Relaxed structures from a DFT study of interstitial F at the coincidence interface of NiAl(110) with Ta-terminated WC-type TaN(0001)

They can include metastable forms and reference structures, such as a clean host or a free molecule. Learned potentials proposed many of the starting structures, and made any amorphous part.

A slab (Al78FN60Ni78Ta80), relaxed in r2SCAN with the first 66 atoms held:
297
Lattice="-8.5906 8.0993 0 -5.7271 -12.149 0 0 0 34.22" pbc="T T F"
N -5.776 -12.077 13.678
N -7.926 -10.06 13.691
N -5.057 -9.253 13.666
N -7.192 -7.238 13.715
N -4.347 -6.405 13.658
N -9.377 -5.212 13.719
N -6.496 -4.389 13.7
N -3.619 -3.574 13.664
N -11.529 -3.186 13.681
N -8.662 -2.391 13.712
N -5.774 -1.571 13.706
N -2.891 -0.736 13.701
N -10.801 -0.348 13.687
N -7.946 0.446 13.712
N -5.075 1.257 13.721
N -10.095 2.502 13.665
N -7.24 3.281 13.685
N -4.354 4.089 13.689
N -9.35 5.323 13.689
N -6.504 6.116 13.692
Ta -6.258 -10.439 15.127
Ta -10.57 -6.49 15.116
Ta -4.807 -4.744 15.087
Ta -12.706 -4.4 15.136
Ta -1.972 -3.976 15.134
Ta -4.045 -1.955 15.143
Ta -12.017 -1.556 15.139
Ta -1.183 -1.141 15.142
Ta -11.3 1.288 15.13
Ta -8.502 2.066 15.136
Ta -8.389 -8.433 15.154
Ta -5.473 -7.631 15.151
Ta -7.681 -5.612 15.211
Ta -9.924 -3.611 15.167
Ta -6.971 -2.798 15.161
Ta -9.159 -0.771 15.153
Ta -6.274 0.002 15.209
Ta -3.388 0.92 15.209
Ta -5.632 2.887 15.154
Ta -7.689 4.861 15.161
Ni -6.776 -7.657 17.292
Ni -6.16 -3.87 17.343
Ni -3.618 -3.742 17.341
Ni -8.66 -3.427 17.311
Ni -9.226 4.608 17.335
Al -5 -9.488 17.447
Ni -9.249 -7.402 17.401
Al -4.876 -5.99 17.439
Ni -12.14 -3.371 17.392
Ni -11.786 0.283 17.415
Ni -0.622 0.339 17.368
Ni -8.971 0.642 17.386
Ni -6.026 4.74 17.429
Al -7.783 -9.829 17.483
Al -10.506 -5.218 17.467
Al -10.401 -1.681 17.462
Al -2.237 -1.731 17.526
Al -7.613 -1.33 17.498
Al -10.517 2.52 17.458
Al -7.501 2.811 17.491
Al -7.726 6.531 17.461
Al -5.051 -1.598 17.575
Ni -3.52 0.257 17.595
Ni -6.215 0.777 17.558
Al -4.656 2.576 17.6
Al -7.745 -5.571 17.841
Ta -6.258 -10.475 6.503
Ta -8.406 -8.45 6.508
Ta -5.543 -7.64 6.502
Ta -10.552 -6.427 6.508
Ta -7.691 -5.615 6.509
Ta -4.827 -4.804 6.502
Ta -12.7 -4.401 6.503
Ta -1.962 -3.995 6.5
Ta -9.836 -3.592 6.508
Ta -6.974 -2.78 6.509
Ta -4.111 -1.969 6.506
Ta -11.984 -1.566 6.502
Ta -1.247 -1.16 6.503
Ta -9.12 -0.757 6.507
Ta -6.257 0.054 6.511
Ta -3.395 0.864 6.509
Ta -11.268 1.269 6.5
Ta -8.403 2.077 6.505
Ta -5.541 2.887 6.509
Ta -7.688 4.913 6.504
N -5.781 -12.094 7.971
N -7.931 -10.069 7.976
N -5.066 -9.259 7.97
N -7.215 -7.234 7.976
N -4.35 -6.424 7.968
N -12.223 -6.021 7.973
N -9.361 -5.211 7.978
N -6.5 -4.399 7.976
N -3.634 -3.587 7.97
N -11.507 -3.186 7.973
N -8.645 -2.376 7.978
N -5.783 -1.565 7.979
N -2.918 -0.753 7.976
N -10.791 -0.351 7.971
N -7.928 0.458 7.977
N -5.066 1.268 7.98
N -10.075 2.485 7.969
N -7.212 3.293 7.975
N -4.35 4.103 7.978
N -9.36 5.32 7.97
Ta -6.262 -10.47 9.376
Ta -8.41 -8.447 9.384
Ta -5.546 -7.635 9.376
Ta -10.557 -6.424 9.383
Ta -7.695 -5.612 9.387
Ta -4.831 -4.8 9.374
Ta -12.704 -4.398 9.377
Ta -1.965 -3.99 9.373
Ta -9.841 -3.589 9.384
Ta -6.978 -2.778 9.386
Ta -4.114 -1.965 9.381
Ta -11.988 -1.563 9.376
Ta -1.249 -1.155 9.378
Ta -9.125 -0.754 9.383
Ta -6.262 0.056 9.39
Ta -3.398 0.868 9.387
Ta -11.272 1.273 9.372
Ta -8.409 2.08 9.379
Ta -5.546 2.889 9.386
Ta -7.693 4.916 9.378
N -5.781 -12.09 10.821
N -7.933 -10.067 10.83
N -5.067 -9.255 10.82
N -7.216 -7.228 10.834
N -4.351 -6.42 10.815
N -9.36 -5.211 10.836
N -6.505 -4.399 10.831
N -3.634 -3.581 10.819
N -11.509 -3.185 10.825
N -8.648 -2.376 10.834
N -5.784 -1.563 10.836
N -2.918 -0.748 10.831
N -10.793 -0.349 10.823
N -7.93 0.457 10.834
N -5.067 1.267 10.839
N -10.078 2.487 10.818
N -7.216 3.291 10.829
N -4.353 4.099 10.832
N -9.36 5.325 10.822
N -6.499 6.127 10.825
Ta -4.83 -4.795 12.249
Ta -6.259 -10.466 12.259
Ta -8.408 -8.447 12.274
Ta -5.544 -7.629 12.261
Ta -10.557 -6.43 12.268
Ta -7.694 -5.613 12.292
Ta -12.704 -4.401 12.261
Ta -1.963 -3.984 12.253
Ta -9.843 -3.593 12.277
Ta -6.981 -2.778 12.279
Ta -4.11 -1.957 12.27
Ta -11.988 -1.561 12.26
Ta -1.246 -1.15 12.267
Ta -9.127 -0.759 12.274
Ta -6.261 0.051 12.289
Ta -3.397 0.869 12.286
Ta -11.273 1.277 12.254
Ta -8.413 2.075 12.266
Ta -5.548 2.88 12.277
Ta -7.694 4.914 12.266
Ni -3.437 -5.669 19.427
Ni -11.996 -1.536 19.422
Ni -6.353 -9.675 19.489
Al -4.873 -7.68 19.478
Al -10.541 -7.563 19.536
Ni -11.954 -5.511 19.453
Al -13.467 -3.557 19.45
Al -4.858 -3.608 19.502
Al -2.029 -3.603 19.461
Al -10.521 -3.489 19.492
Ni -9.03 -1.498 19.509
Al -2.005 0.428 19.52
Al -10.5 0.484 19.456
Al -7.668 0.564 19.531
Ni -9.089 2.555 19.454
Al -7.677 4.613 19.46
Ni -9.185 6.551 19.46
Al -7.747 -7.631 19.555
Ni -6.206 -5.626 19.611
Al -7.644 -3.531 19.558
Ni -3.508 -1.568 19.592
Ni -6.281 -1.495 19.622
Al -4.857 0.509 19.601
Ni -3.38 2.488 19.601
Ni -6.213 2.582 19.57
Ni -9.199 -5.55 19.651
Al -4.84 -9.627 21.497
Ni -6.261 -7.586 21.535
Ni -12.02 -3.532 21.488
Ni -3.412 -3.525 21.528
Al -10.563 -1.531 21.502
Al -1.97 -1.533 21.543
Ni -11.977 0.479 21.466
Ni -9.137 0.502 21.53
Ni -0.538 0.49 21.528
Al -10.568 2.525 21.488
Al -7.717 2.537 21.537
Ni -9.142 4.549 21.464
Ni -6.277 4.529 21.519
Al -7.707 6.575 21.497
Al -7.687 -9.626 21.575
Ni -9.142 -7.58 21.583
Al -10.613 -5.562 21.581
Al -7.694 -5.572 21.582
Al -4.796 -5.584 21.559
Ni -9.141 -3.565 21.558
Ni -6.251 -3.566 21.582
Al -7.711 -1.527 21.59
Al -4.855 -1.519 21.615
Ni -6.283 0.523 21.606
Ni -3.397 0.489 21.598
Al -4.825 2.527 21.594
Al -4.819 -7.581 23.535
Al -1.959 -3.538 23.538
Ni -12.001 -1.517 23.548
Al -10.581 0.506 23.531
Al -7.72 4.542 23.532
Ni -6.236 -9.61 23.565
Al -7.685 -7.591 23.57
Ni -12.027 -5.591 23.574
Ni -9.152 -5.577 23.595
Ni -6.256 -5.553 23.598
Ni -3.386 -5.546 23.565
Al -10.603 -3.555 23.572
Al -13.41 -3.546 23.564
Al -7.721 -3.548 23.585
Al -4.823 -3.533 23.588
Ni -9.171 -1.534 23.578
Ni -6.284 -1.529 23.62
Ni -3.376 -1.503 23.607
Al -7.728 0.491 23.578
Al -4.832 0.503 23.605
Al -1.942 0.513 23.581
Ni -9.154 2.518 23.559
Ni -6.293 2.506 23.585
Ni -3.388 2.535 23.599
Al -4.856 4.54 23.571
Ni -9.114 6.588 23.567
Ni -11.996 0.534 25.541
Ni -6.291 4.51 25.546
Ni -6.236 -11.639 25.593
Al -7.673 -9.612 25.597
Al -4.831 -9.606 25.575
Ni -9.129 -7.602 25.564
Ni -6.249 -7.573 25.558
Al -10.583 -5.589 25.587
Al -7.711 -5.566 25.603
Al -4.826 -5.546 25.597
Ni -9.173 -3.554 25.584
Ni -6.284 -3.537 25.587
Ni -3.379 -3.52 25.576
Al -10.585 -1.521 25.582
Al -7.732 -1.527 25.608
Al -4.832 -1.514 25.619
Al -1.944 -1.514 25.606
Ni -9.165 0.502 25.566
Ni -6.291 0.492 25.584
Ni -3.369 0.503 25.591
Al -10.567 2.541 25.588
Al -7.722 2.514 25.592
Al -4.835 2.513 25.602
Ni -9.13 4.55 25.554
Al -7.702 6.567 25.587
Ni -12.007 -3.548 25.686
Ni -6.234 -9.617 27.508
Ni -12.002 -5.685 27.458
Ni -9.166 -5.572 27.505
Ni -6.275 -5.548 27.504
Ni -3.399 -5.543 27.508
Ni -9.177 -1.527 27.51
Ni -6.292 -1.521 27.513
Ni -3.379 -1.514 27.517
Ni -12.01 -1.412 27.452
Ni -9.145 2.525 27.509
Ni -6.283 2.504 27.5
Ni -3.381 2.518 27.502
Ni -9.097 6.587 27.52
Al -7.693 -7.591 27.682
Al -4.847 -7.552 27.691
Al -7.736 -3.542 27.706
Al -4.836 -3.529 27.687
Al -1.956 -3.535 27.697
Al -10.572 0.531 27.696
Al -7.724 0.495 27.694
Al -4.833 0.498 27.687
Al -1.939 0.508 27.715
Al -7.714 4.52 27.693
Al -4.829 4.513 27.68
Al -10.594 -3.551 27.806
Al -13.401 -3.543 27.813
F -11.993 -3.548 29.104

A slab (Al78FN60Ni78Ta80), relaxed in r2SCAN with the first 66 atoms held:
297
Lattice="-8.5906 8.0993 0 -5.7271 -12.149 0 0 0 34.22" pbc="T T F"
N -5.776 -12.077 13.678
N -7.926 -10.06 13.691
N -5.057 -9.253 13.666
N -7.192 -7.238 13.715
N -4.347 -6.405 13.658
N -9.377 -5.212 13.719
N -6.496 -4.389 13.7
N -3.619 -3.574 13.664
N -11.529 -3.186 13.681
N -8.662 -2.391 13.712
N -5.774 -1.571 13.706
N -2.891 -0.736 13.701
N -10.801 -0.348 13.687
N -7.946 0.446 13.712
N -5.075 1.257 13.721
N -10.095 2.502 13.665
N -7.24 3.281 13.685
N -4.354 4.089 13.689
N -9.35 5.323 13.689
N -6.504 6.116 13.692
Ta -6.258 -10.439 15.127
Ta -10.57 -6.49 15.116
Ta -4.807 -4.744 15.087
Ta -12.706 -4.4 15.136
Ta -1.972 -3.976 15.134
Ta -4.045 -1.955 15.143
Ta -12.017 -1.556 15.139
Ta -1.183 -1.141 15.142
Ta -11.3 1.288 15.13
Ta -8.502 2.066 15.136
Ta -8.389 -8.433 15.154
Ta -5.473 -7.631 15.151
Ta -7.681 -5.612 15.211
Ta -9.924 -3.611 15.167
Ta -6.971 -2.798 15.161
Ta -9.159 -0.771 15.153
Ta -6.274 0.002 15.209
Ta -3.388 0.92 15.209
Ta -5.632 2.887 15.154
Ta -7.689 4.861 15.161
Ni -6.776 -7.657 17.292
Ni -6.16 -3.87 17.343
Ni -3.618 -3.742 17.341
Ni -8.66 -3.427 17.311
Ni -9.226 4.608 17.335
Al -5 -9.488 17.447
Ni -9.249 -7.402 17.401
Al -4.876 -5.99 17.439
Ni -12.14 -3.371 17.392
Ni -11.786 0.283 17.415
Ni -0.622 0.339 17.368
Ni -8.971 0.642 17.386
Ni -6.026 4.74 17.429
Al -7.783 -9.829 17.483
Al -10.506 -5.218 17.467
Al -10.401 -1.681 17.462
Al -2.237 -1.731 17.526
Al -7.613 -1.33 17.498
Al -10.517 2.52 17.458
Al -7.501 2.811 17.491
Al -7.726 6.531 17.461
Al -5.051 -1.598 17.575
Ni -3.52 0.257 17.595
Ni -6.215 0.777 17.558
Al -4.656 2.576 17.6
Al -7.745 -5.571 17.841
Ta -6.259 -10.475 6.503
Ta -8.406 -8.45 6.508
Ta -5.543 -7.64 6.502
Ta -10.552 -6.427 6.508
Ta -7.691 -5.615 6.509
Ta -4.827 -4.804 6.502
Ta -12.7 -4.401 6.503
Ta -1.962 -3.995 6.5
Ta -9.836 -3.592 6.508
Ta -6.974 -2.78 6.509
Ta -4.111 -1.969 6.506
Ta -11.984 -1.566 6.502
Ta -1.247 -1.16 6.503
Ta -9.12 -0.757 6.507
Ta -6.257 0.054 6.511
Ta -3.395 0.864 6.509
Ta -11.268 1.269 6.5
Ta -8.404 2.077 6.505
Ta -5.541 2.887 6.509
Ta -7.688 4.913 6.504
N -5.781 -12.094 7.971
N -7.931 -10.069 7.976
N -5.066 -9.259 7.97
N -7.215 -7.234 7.976
N -4.35 -6.424 7.968
N -12.224 -6.021 7.973
N -9.361 -5.211 7.978
N -6.5 -4.399 7.976
N -3.634 -3.587 7.97
N -11.507 -3.186 7.973
N -8.645 -2.376 7.978
N -5.783 -1.565 7.979
N -2.918 -0.753 7.976
N -10.791 -0.351 7.971
N -7.928 0.458 7.977
N -5.066 1.268 7.98
N -10.076 2.485 7.969
N -7.212 3.293 7.975
N -4.35 4.103 7.978
N -9.36 5.32 7.97
Ta -6.262 -10.47 9.376
Ta -8.41 -8.447 9.384
Ta -5.546 -7.635 9.376
Ta -10.557 -6.424 9.383
Ta -7.695 -5.612 9.387
Ta -4.831 -4.8 9.374
Ta -12.704 -4.398 9.377
Ta -1.966 -3.99 9.373
Ta -9.841 -3.589 9.384
Ta -6.978 -2.778 9.386
Ta -4.114 -1.965 9.381
Ta -11.988 -1.563 9.376
Ta -1.25 -1.155 9.378
Ta -9.125 -0.754 9.383
Ta -6.262 0.056 9.39
Ta -3.398 0.868 9.387
Ta -11.272 1.273 9.372
Ta -8.409 2.08 9.379
Ta -5.546 2.889 9.386
Ta -7.693 4.916 9.378
N -5.781 -12.09 10.821
N -7.933 -10.067 10.83
N -5.067 -9.255 10.82
N -7.217 -7.228 10.834
N -4.351 -6.42 10.815
N -9.36 -5.211 10.836
N -6.505 -4.399 10.831
N -3.634 -3.581 10.819
N -11.509 -3.185 10.825
N -8.648 -2.376 10.834
N -5.784 -1.563 10.836
N -2.918 -0.748 10.831
N -10.793 -0.349 10.823
N -7.93 0.457 10.834
N -5.067 1.267 10.839
N -10.078 2.487 10.818
N -7.216 3.291 10.829
N -4.353 4.099 10.832
N -9.36 5.325 10.822
N -6.499 6.127 10.825
Ta -4.83 -4.795 12.249
Ta -6.259 -10.466 12.259
Ta -8.408 -8.447 12.274
Ta -5.544 -7.629 12.261
Ta -10.557 -6.429 12.268
Ta -7.694 -5.613 12.292
Ta -12.704 -4.4 12.261
Ta -1.963 -3.984 12.253
Ta -9.843 -3.593 12.277
Ta -6.981 -2.778 12.279
Ta -4.11 -1.957 12.27
Ta -11.988 -1.561 12.26
Ta -1.246 -1.15 12.267
Ta -9.127 -0.759 12.274
Ta -6.261 0.051 12.289
Ta -3.397 0.869 12.286
Ta -11.273 1.277 12.255
Ta -8.413 2.075 12.266
Ta -5.548 2.88 12.277
Ta -7.694 4.914 12.266
Ni -3.435 -5.674 19.429
Al -13.469 -3.561 19.446
Ni -11.994 -1.541 19.421
Ni -6.353 -9.678 19.488
Al -4.87 -7.685 19.479
Al -10.544 -7.567 19.538
Ni -11.953 -5.514 19.453
Al -4.856 -3.614 19.506
Al -2.031 -3.607 19.466
Al -10.515 -3.493 19.489
Ni -9.025 -1.504 19.509
Al -2.008 0.424 19.515
Al -10.499 0.478 19.457
Al -7.67 0.561 19.53
Ni -9.092 2.552 19.454
Al -7.68 4.61 19.464
Ni -9.188 6.547 19.458
Al -7.748 -7.635 19.555
Ni -6.204 -5.631 19.613
Al -7.637 -3.537 19.561
Ni -3.51 -1.572 19.59
Ni -6.281 -1.501 19.622
Al -4.86 0.505 19.596
Ni -3.383 2.485 19.6
Ni -6.216 2.579 19.57
Ni -9.195 -5.557 19.653
Al -4.841 -9.638 21.493
Ni -6.258 -7.601 21.533
Ni -12.019 -3.54 21.474
Ni -3.415 -3.532 21.54
Al -10.557 -1.543 21.5
Al -1.978 -1.542 21.543
Ni -11.975 0.463 21.471
Ni -9.134 0.49 21.532
Ni -0.547 0.482 21.516
Al -10.571 2.515 21.494
Al -7.723 2.531 21.537
Ni -9.151 4.544 21.471
Ni -6.282 4.523 21.529
Al -7.711 6.567 21.494
Al -7.69 -9.633 21.572
Ni -9.141 -7.586 21.587
Al -10.612 -5.571 21.579
Al -7.684 -5.583 21.587
Al -4.792 -5.597 21.565
Ni -9.127 -3.577 21.555
Ni -6.241 -3.578 21.595
Al -7.703 -1.538 21.593
Al -4.855 -1.529 21.614
Ni -6.284 0.517 21.596
Ni -3.404 0.485 21.586
Al -4.829 2.523 21.591
Al -4.814 -7.606 23.54
Al -13.426 -3.561 23.534
Al -10.589 -3.569 23.543
Ni -11.999 -1.539 23.545
Al -10.575 0.484 23.534
Al -7.727 4.535 23.537
Ni -6.243 -9.626 23.564
Al -7.684 -7.603 23.57
Ni -12.031 -5.6 23.572
Ni -9.144 -5.587 23.592
Ni -6.237 -5.573 23.61
Ni -3.39 -5.572 23.581
Al -7.692 -3.564 23.599
Al -4.817 -3.552 23.619
Al -1.977 -3.554 23.561
Ni -9.16 -1.553 23.574
Ni -6.267 -1.541 23.625
Ni -3.394 -1.516 23.61
Al -7.727 0.481 23.574
Al -4.839 0.498 23.595
Al -1.955 0.501 23.566
Ni -9.158 2.506 23.561
Ni -6.299 2.505 23.581
Ni -3.396 2.532 23.592
Al -4.86 4.537 23.575
Ni -9.126 6.571 23.56
Ni -6.25 -11.653 25.568
Al -7.685 -9.625 25.594
Al -4.828 -9.629 25.581
Ni -9.139 -7.609 25.568
Ni -6.249 -7.605 25.553
Al -10.589 -5.597 25.59
Al -7.709 -5.585 25.591
Al -4.817 -5.585 25.624
Ni -12.013 -3.566 25.561
Ni -9.169 -3.575 25.559
Al -10.582 -1.546 25.585
Al -7.729 -1.548 25.59
Al -4.832 -1.522 25.644
Al -1.947 -1.53 25.588
Ni -11.983 0.482 25.553
Ni -9.158 0.481 25.574
Ni -6.296 0.49 25.57
Ni -3.381 0.499 25.568
Al -10.558 2.518 25.582
Al -7.72 2.507 25.592
Al -4.845 2.508 25.596
Ni -9.13 4.537 25.56
Ni -6.295 4.524 25.566
Al -7.707 6.559 25.591
Ni -6.239 -3.561 25.666
Ni -3.407 -3.546 25.662
Ni -6.25 -9.627 27.501
Ni -12.009 -5.594 27.511
Ni -9.155 -5.601 27.498
Ni -6.307 -5.597 27.485
Ni -3.349 -5.595 27.496
Ni -12.003 -1.536 27.503
Ni -9.155 -1.54 27.504
Ni -6.338 -1.525 27.491
Ni -3.333 -1.514 27.494
Ni -9.139 2.503 27.511
Ni -6.281 2.504 27.502
Ni -3.405 2.511 27.497
Ni -9.118 6.574 27.515
Al -7.7 -7.618 27.683
Al -4.831 -7.597 27.683
Al -13.423 -3.557 27.695
Al -10.58 -3.568 27.69
Al -7.754 -3.57 27.684
Al -1.927 -3.557 27.7
Al -10.572 0.478 27.703
Al -7.717 0.489 27.7
Al -4.838 0.481 27.675
Al -1.957 0.509 27.697
Al -7.705 4.53 27.695
Al -4.848 4.526 27.682
Al -4.832 -3.56 27.933
F -4.848 -3.516 29.613

A slab (Al78FN60Ni78Ta80), relaxed in r2SCAN with the first 66 atoms held:
297
Lattice="-8.5906 8.0993 0 -5.7271 -12.149 0 0 0 34.22" pbc="T T F"
N -5.776 -12.077 13.678
N -7.926 -10.06 13.691
N -5.057 -9.253 13.666
N -7.192 -7.238 13.715
N -4.347 -6.405 13.658
N -9.377 -5.212 13.719
N -6.496 -4.389 13.7
N -3.619 -3.574 13.664
N -11.529 -3.186 13.681
N -8.662 -2.391 13.712
N -5.774 -1.571 13.706
N -2.891 -0.736 13.701
N -10.801 -0.348 13.687
N -7.946 0.446 13.712
N -5.075 1.257 13.721
N -10.095 2.502 13.665
N -7.24 3.281 13.685
N -4.354 4.089 13.689
N -9.35 5.323 13.689
N -6.504 6.116 13.692
Ta -6.258 -10.439 15.127
Ta -10.57 -6.49 15.116
Ta -4.807 -4.744 15.087
Ta -12.706 -4.4 15.136
Ta -1.972 -3.976 15.134
Ta -4.045 -1.955 15.143
Ta -12.017 -1.556 15.139
Ta -1.183 -1.141 15.142
Ta -11.3 1.288 15.13
Ta -8.502 2.066 15.136
Ta -8.389 -8.433 15.154
Ta -5.473 -7.631 15.151
Ta -7.681 -5.612 15.211
Ta -9.924 -3.611 15.167
Ta -6.971 -2.798 15.161
Ta -9.159 -0.771 15.153
Ta -6.274 0.002 15.209
Ta -3.388 0.92 15.209
Ta -5.632 2.887 15.154
Ta -7.689 4.861 15.161
Ni -6.776 -7.657 17.292
Ni -6.16 -3.87 17.343
Ni -3.618 -3.742 17.341
Ni -8.66 -3.427 17.311
Ni -9.226 4.608 17.335
Al -5 -9.488 17.447
Ni -9.249 -7.402 17.401
Al -4.876 -5.99 17.439
Ni -12.14 -3.371 17.392
Ni -11.786 0.283 17.415
Ni -0.622 0.339 17.368
Ni -8.971 0.642 17.386
Ni -6.026 4.74 17.429
Al -7.783 -9.829 17.483
Al -10.506 -5.218 17.467
Al -10.401 -1.681 17.462
Al -2.237 -1.731 17.526
Al -7.613 -1.33 17.498
Al -10.517 2.52 17.458
Al -7.501 2.811 17.491
Al -7.726 6.531 17.461
Al -5.051 -1.598 17.575
Ni -3.52 0.257 17.595
Ni -6.215 0.777 17.558
Al -4.656 2.576 17.6
Al -7.745 -5.571 17.841
Ta -6.258 -10.475 6.503
Ta -8.406 -8.45 6.508
Ta -5.543 -7.64 6.502
Ta -10.552 -6.427 6.508
Ta -7.691 -5.615 6.509
Ta -4.827 -4.804 6.502
Ta -12.7 -4.401 6.503
Ta -1.962 -3.995 6.5
Ta -9.836 -3.592 6.508
Ta -6.974 -2.78 6.509
Ta -4.111 -1.969 6.506
Ta -11.984 -1.566 6.502
Ta -1.247 -1.16 6.503
Ta -9.12 -0.757 6.507
Ta -6.257 0.054 6.511
Ta -3.395 0.864 6.509
Ta -11.268 1.269 6.5
Ta -8.403 2.077 6.505
Ta -5.541 2.887 6.509
Ta -7.688 4.913 6.504
N -5.781 -12.094 7.971
N -7.931 -10.069 7.976
N -5.066 -9.259 7.97
N -7.215 -7.234 7.976
N -4.35 -6.424 7.968
N -12.224 -6.021 7.973
N -9.361 -5.211 7.978
N -6.5 -4.399 7.976
N -3.634 -3.587 7.97
N -11.507 -3.186 7.973
N -8.645 -2.376 7.978
N -5.783 -1.565 7.979
N -2.918 -0.753 7.976
N -10.791 -0.351 7.971
N -7.928 0.458 7.977
N -5.066 1.268 7.98
N -10.076 2.485 7.969
N -7.212 3.293 7.975
N -4.35 4.103 7.978
N -9.36 5.32 7.97
Ta -6.262 -10.47 9.376
Ta -8.41 -8.447 9.384
Ta -5.546 -7.635 9.376
Ta -10.557 -6.424 9.383
Ta -7.695 -5.612 9.387
Ta -4.831 -4.8 9.374
Ta -12.704 -4.398 9.377
Ta -1.966 -3.99 9.373
Ta -9.841 -3.589 9.384
Ta -6.978 -2.778 9.386
Ta -4.114 -1.965 9.381
Ta -11.988 -1.563 9.376
Ta -1.25 -1.155 9.378
Ta -9.125 -0.754 9.383
Ta -6.262 0.056 9.39
Ta -3.398 0.868 9.387
Ta -11.272 1.273 9.372
Ta -8.409 2.08 9.379
Ta -5.546 2.889 9.386
Ta -7.693 4.916 9.378
N -5.781 -12.09 10.821
N -7.933 -10.067 10.83
N -5.067 -9.255 10.82
N -7.217 -7.228 10.834
N -4.351 -6.42 10.815
N -9.36 -5.211 10.836
N -6.505 -4.399 10.831
N -3.634 -3.581 10.819
N -11.509 -3.185 10.825
N -8.648 -2.376 10.834
N -5.784 -1.563 10.836
N -2.918 -0.748 10.831
N -10.793 -0.349 10.823
N -7.93 0.457 10.834
N -5.067 1.267 10.839
N -10.078 2.487 10.818
N -7.216 3.291 10.829
N -4.353 4.099 10.832
N -9.36 5.325 10.822
N -6.499 6.127 10.825
Ta -4.83 -4.795 12.249
Ta -6.259 -10.466 12.259
Ta -8.408 -8.447 12.274
Ta -5.544 -7.629 12.261
Ta -10.557 -6.429 12.268
Ta -7.694 -5.613 12.292
Ta -12.704 -4.401 12.261
Ta -1.963 -3.984 12.253
Ta -9.843 -3.593 12.277
Ta -6.981 -2.778 12.279
Ta -4.11 -1.957 12.27
Ta -11.988 -1.561 12.26
Ta -1.246 -1.15 12.267
Ta -9.127 -0.759 12.274
Ta -6.261 0.051 12.289
Ta -3.397 0.869 12.286
Ta -11.273 1.277 12.255
Ta -8.413 2.075 12.266
Ta -5.548 2.88 12.277
Ta -7.694 4.914 12.266
Ni -3.436 -5.668 19.43
Al -13.469 -3.558 19.444
Ni -11.997 -1.539 19.424
Ni -6.35 -9.674 19.491
Al -4.868 -7.681 19.491
Al -10.539 -7.566 19.54
Ni -11.951 -5.514 19.451
Al -4.857 -3.61 19.497
Al -2.027 -3.605 19.459
Al -10.517 -3.49 19.487
Ni -9.033 -1.497 19.507
Al -2.007 0.429 19.513
Al -10.507 0.482 19.465
Al -7.674 0.564 19.532
Ni -9.092 2.553 19.454
Al -7.678 4.611 19.461
Ni -9.186 6.55 19.457
Al -7.74 -7.631 19.564
Ni -6.204 -5.628 19.615
Al -7.642 -3.531 19.554
Ni -3.509 -1.568 19.585
Ni -6.283 -1.493 19.617
Al -4.858 0.511 19.598
Ni -3.379 2.491 19.602
Ni -6.215 2.582 19.572
Ni -9.193 -5.554 19.654
Al -4.84 -9.631 21.504
Ni -9.134 -3.571 21.547
Ni -12.021 -3.539 21.468
Ni -3.413 -3.524 21.514
Al -10.566 -1.536 21.506
Al -1.973 -1.536 21.535
Ni -11.979 0.473 21.503
Ni -9.144 0.497 21.539
Ni -0.543 0.485 21.51
Al -10.572 2.52 21.494
Al -7.722 2.534 21.538
Ni -9.146 4.549 21.467
Ni -6.281 4.53 21.529
Al -7.71 6.571 21.492
Al -7.683 -9.624 21.58
Ni -9.134 -7.582 21.593
Ni -6.253 -7.59 21.563
Al -10.61 -5.568 21.578
Al -7.685 -5.578 21.588
Al -4.792 -5.591 21.567
Ni -6.245 -3.566 21.571
Al -7.712 -1.528 21.584
Al -4.854 -1.52 21.604
Ni -6.285 0.519 21.601
Ni -3.398 0.49 21.589
Al -4.827 2.529 21.593
Al -13.424 -3.555 23.533
Al -10.589 -3.562 23.54
Al -1.964 -3.547 23.533
Al -7.727 4.54 23.538
Ni -6.233 -9.615 23.583
Al -7.668 -7.595 23.6
Al -4.815 -7.593 23.587
Ni -12.031 -5.594 23.568
Ni -9.144 -5.587 23.594
Ni -6.238 -5.562 23.609
Ni -3.389 -5.562 23.582
Al -7.71 -3.554 23.571
Al -4.816 -3.541 23.576
Ni -12.006 -1.53 23.564
Ni -9.165 -1.538 23.573
Ni -6.278 -1.53 23.602
Ni -3.381 -1.505 23.592
Al -10.591 0.494 23.567
Al -7.728 0.489 23.577
Al -4.836 0.505 23.593
Al -1.953 0.512 23.565
Ni -9.158 2.507 23.561
Ni -6.298 2.51 23.586
Ni -3.394 2.542 23.593
Al -4.86 4.542 23.575
Ni -9.126 6.579 23.56
Ni -12.004 -3.56 25.55
Al -7.694 -9.615 25.587
Al -4.829 -9.629 25.614
Ni -9.145 -7.599 25.566
Al -10.589 -5.587 25.59
Al -7.708 -5.576 25.591
Al -4.817 -5.558 25.624
Ni -9.159 -3.563 25.563
Ni -6.271 -3.544 25.562
Ni -3.376 -3.531 25.56
Al -10.572 -1.533 25.579
Al -7.716 -1.535 25.598
Al -4.832 -1.522 25.604
Al -1.957 -1.519 25.598
Ni -9.15 0.491 25.573
Ni -6.285 0.496 25.577
Ni -3.389 0.503 25.575
Ni -0.53 0.5 25.56
Al -10.557 2.525 25.584
Al -7.721 2.515 25.594
Al -4.846 2.519 25.599
Ni -9.137 4.546 25.56
Ni -6.3 4.531 25.566
Al -7.709 6.569 25.589
Ni -6.22 -7.59 25.66
Ni -12.013 0.498 25.66
Ni -6.304 -9.635 27.49
Ni -12.013 -5.581 27.507
Ni -9.151 -5.577 27.497
Ni -6.306 -5.558 27.485
Ni -3.349 -5.558 27.498
Ni -11.955 -1.539 27.491
Ni -9.145 -1.537 27.504
Ni -6.275 -1.531 27.504
Ni -3.397 -1.524 27.508
Ni -9.136 2.525 27.514
Ni -6.284 2.517 27.506
Ni -3.406 2.518 27.5
Ni -9.122 6.581 27.513
Al -7.736 -7.599 27.684
Al -10.574 -3.564 27.695
Al -4.832 -3.553 27.677
Al -13.424 -3.541 27.686
Al -7.712 -3.55 27.688
Al -1.962 -3.538 27.7
Al -10.533 0.496 27.702
Al -7.707 0.49 27.694
Al -4.839 0.496 27.686
Al -1.971 0.497 27.696
Al -7.71 4.545 27.694
Al -4.85 4.542 27.682
Al -4.834 -7.595 27.958
F -4.84 -7.593 29.639
